Relaxed structures: HfVGa

In HfVGa, one V atom in 10 was replaced by Mn or W. All runs used one cell of 30 atoms, in which the atoms and the lattice relaxed.

HfVGa (I4/mmm), relaxed in r2SCAN:
{"group": "I4/mmm", "cell": {"a": 3.695, "c": 14.663}, "sites": [["Ga", "4e", 0, 0, 0.3732], ["Hf", "4e", 0, 0, 0.1783], ["V", "4c", 0, 0.5, 0]]}

HfVGa (I4/mmm), relaxed in PBEsol:
{"group": "I4/mmm", "cell": {"a": 3.667, "c": 14.577}, "sites": [["Ga", "4e", 0, 0, 0.373], ["Hf", "4e", 0, 0, 0.179], ["V", "4c", 0, 0.5, 0]]}

HfVGa (I4/mmm), relaxed in HSE06:
{"group": "I4/mmm", "cell": {"a": 3.692, "c": 14.726}, "sites": [["Ga", "4e", 0, 0, 0.3746], ["Hf", "4e", 0, 0, 0.1785], ["V", "4c", 0, 0.5, 0]]}

Mn substituting for V in HfVGa (I4/mmm), 1 in 10, relaxed in r2SCAN:
{"group": "C2/m", "cell": {"a": 11.59, "b": 14.593, "c": 8.208, "beta": 134.35}, "sites": [["Ga", "4g", 0, 0.1265, 0], ["Ga", "8j", 0.0976, 0.3736, 0.4004], ["Ga", "8j", 0.2, 0.1265, 0.801], ["Hf", "4g", 0, 0.3233, 0], ["Hf", "8j", 0.1019, 0.1781, 0.4016], ["Hf", "8j", 0.2012, 0.3212, 0.8006], ["Mn", "2d", 0, 0.5, 0.5], ["V", "2c", 0, 0, 0.5], ["V", "4i", 0.0953, 0, 0.8939], ["V", "4i", 0.1035, 0.5, 0.892], ["V", "4i", 0.1983, 0.5, 0.2991], ["V", "4i", 0.2083, 0, 0.3005]]}

Mn substituting for V in HfVGa (I4/mmm), 1 in 10, relaxed in PBEsol:
{"group": "C2/m", "cell": {"a": 11.496, "b": 14.508, "c": 8.143, "beta": 134.28}, "sites": [["Ga", "4g", 0, 0.1268, 0], ["Ga", "8j", 0.0977, 0.3736, 0.4007], ["Ga", "8j", 0.1999, 0.1266, 0.8007], ["Hf", "4g", 0, 0.3228, 0], ["Hf", "8j", 0.1018, 0.1787, 0.4013], ["Hf", "8j", 0.2012, 0.3205, 0.8009], ["Mn", "2d", 0, 0.5, 0.5], ["V", "2c", 0, 0, 0.5], ["V", "4i", 0.0955, 0, 0.8942], ["V", "4i", 0.1032, 0.5, 0.8925], ["V", "4i", 0.1989, 0.5, 0.3001], ["V", "4i", 0.2078, 0, 0.2996]]}

Mn substituting for V in HfVGa (I4/mmm), 1 in 10, relaxed in HSE06:
{"group": "C2/m", "cell": {"a": 11.579, "b": 14.665, "c": 8.199, "beta": 134.39}, "sites": [["Ga", "4h", 0, 0.3753, 0.5], ["Ga", "8j", 0.0976, 0.1253, 0.8997], ["Ga", "8j", 0.2002, 0.375, 0.3011], ["Hf", "4h", 0, 0.1773, 0.5], ["Hf", "8j", 0.1018, 0.3214, 0.9015], ["Hf", "8j", 0.2016, 0.1789, 0.3008], ["Mn", "2a", 0, 0, 0], ["V", "2b", 0, 0.5, 0], ["V", "4i", 0.0966, 0.5, 0.3951], ["V", "4i", 0.1045, 0, 0.3922], ["V", "4i", 0.1985, 0, 0.8004], ["V", "4i", 0.2088, 0.5, 0.8022]]}

W substituting for V in HfVGa (I4/mmm), 1 in 10, relaxed in r2SCAN:
{"group": "C2/m", "cell": {"a": 11.619, "b": 14.651, "c": 8.232, "beta": 134.21}, "sites": [["Ga", "4g", 0, 0.1266, 0], ["Ga", "8j", 0.1001, 0.3732, 0.3987], ["Ga", "8j", 0.2028, 0.1288, 0.8051], ["Hf", "4g", 0, 0.3213, 0], ["Hf", "8j", 0.0996, 0.1776, 0.4011], ["Hf", "8j", 0.1991, 0.3221, 0.7966], ["V", "2d", 0, 0.5, 0.5], ["V", "4i", 0.1011, 0.5, 0.8992], ["V", "4i", 0.1035, 0, 0.9049], ["V", "4i", 0.1964, 0.5, 0.293], ["V", "4i", 0.1994, 0, 0.3041], ["W", "2c", 0, 0, 0.5]]}

W substituting for V in HfVGa (I4/mmm), 1 in 10, relaxed in PBEsol:
{"group": "C2/m", "cell": {"a": 11.537, "b": 14.565, "c": 8.174, "beta": 134.24}, "sites": [["Ga", "4h", 0, 0.3733, 0.5], ["Ga", "8j", 0.1001, 0.1269, 0.8983], ["Ga", "8j", 0.203, 0.3709, 0.3056], ["Hf", "4h", 0, 0.1796, 0.5], ["Hf", "8j", 0.0996, 0.3218, 0.9012], ["Hf", "8j", 0.199, 0.1784, 0.2962], ["V", "2a", 0, 0, 0], ["V", "4i", 0.1014, 0, 0.3993], ["V", "4i", 0.104, 0.5, 0.4056], ["V", "4i", 0.1961, 0, 0.7919], ["V", "4i", 0.1991, 0.5, 0.8045], ["W", "2b", 0, 0.5, 0]]}

W substituting for V in HfVGa (I4/mmm), 1 in 10, relaxed in HSE06:
{"group": "C2/m", "cell": {"a": 11.621, "b": 14.724, "c": 8.232, "beta": 134.32}, "sites": [["Ga", "4g", 0, 0.1253, 0], ["Ga", "8j", 0.1, 0.3746, 0.3987], ["Ga", "8j", 0.2027, 0.1274, 0.8051], ["Hf", "4g", 0, 0.3213, 0], ["Hf", "8j", 0.0997, 0.1779, 0.4011], ["Hf", "8j", 0.1991, 0.3218, 0.7965], ["V", "2d", 0, 0.5, 0.5], ["V", "4i", 0.1011, 0.5, 0.8991], ["V", "4i", 0.1038, 0, 0.9057], ["V", "4i", 0.1958, 0.5, 0.2928], ["V", "4i", 0.1997, 0, 0.3039], ["W", "2c", 0, 0, 0.5]]}
